Relaxed crystal structures

Rb2CoCl4 (Pnma), relaxed in r2SCAN+U+rVV10:
{"group": "Pnma", "cell": {"a": 9.247, "b": 7.09, "c": 12.522}, "sites": [["Rb", "4c", 0.0187, 0.25, 0.1744], ["Rb", "4c", 0.3727, 0.25, 0.9133], ["Co", "4c", 0.2748, 0.25, 0.5754], ["Cl", "4c", 0.1838, 0.25, 0.407], ["Cl", "4c", 0.5188, 0.25, 0.591], ["Cl", "8d", 0.177, -0.0063, 0.6539]]}

CoNbCl6 (P1), relaxed in r2SCAN+U+rVV10:
{"group": "P1", "cell": {"a": 6.147, "b": 6.205, "c": 6.767, "alpha": 63.49, "beta": 63.67, "gamma": 60.55}, "sites": [["Co", "1a", 0, 0, 0], ["Nb", "1a", 0.6718, 0.6533, 0.997], ["Cl", "1a", 0.0594, 0.4065, 0.7576], ["Cl", "1a", 0.2581, 0.8855, 0.238], ["Cl", "1a", 0.4199, 0.7616, 0.7566], ["Cl", "1a", 0.6083, 0.2488, 0.2364], ["Cl", "1a", 0.7739, 0.0461, 0.7602], ["Cl", "1a", 0.8979, 0.5987, 0.2377]]}

Rb2CoCl6 (Fm-3m), relaxed in r2SCAN+U+rVV10:
{"group": "Fm-3m", "cell": {"a": 9.665}, "sites": [["Rb", "8c", 0.25, 0.25, 0.25], ["Co", "4a", 0, 0, 0], ["Cl", "24e", 0.2326, 0, 0]]}

CoMoCl6 (P1), relaxed in r2SCAN+U+rVV10:
{"group": "P1", "cell": {"a": 6.114, "b": 6.116, "c": 6.752, "alpha": 89.98, "beta": 63.23, "gamma": 60.94}, "sites": [["Co", "1a", 0, 0, 0], ["Mo", "1a", 0.66, 0.6608, 0.0014], ["Cl", "1a", 0.1348, 0.2585, 0.7652], ["Cl", "1a", 0.1767, 0.0555, 0.2371], ["Cl", "1a", 0.4988, 0.6031, 0.7593], ["Cl", "1a", 0.5235, 0.4165, 0.2419], ["Cl", "1a", 0.8119, 0.7657, 0.2406], ["Cl", "1a", 0.8426, 0.8944, 0.7622]]}

CoTcCl6 (P2/m), relaxed in r2SCAN+U+rVV10:
{"group": "P2/m", "cell": {"a": 6.157, "b": 10.497, "c": 6.09, "beta": 109.63}, "sites": [["Tc", "2i", 0, 0.1721, 0], ["Co", "2j", 0.5, 0.3431, 0], ["Cl", "2m", 0.2225, 0, 0.241], ["Cl", "2n", 0.7302, 0.5, 0.2427], ["Cl", "4o", 0.2398, 0.3215, 0.2397], ["Cl", "4o", 0.7555, 0.1713, 0.2243]]}

CoTiCl5 (C2/m), relaxed in r2SCAN+U+rVV10:
{"group": "C2/m", "cell": {"a": 6.117, "b": 17.94, "c": 6.11, "beta": 108.52}, "sites": [["Co", "4g", 0, 0.1983, 0], ["Ti", "4g", 0, 0.404, 0], ["Cl", "4i", 0.7276, 0, 0.2478], ["Cl", "8j", 0.2413, 0.2998, 0.233], ["Cl", "8j", 0.253, 0.1048, 0.2309]]}
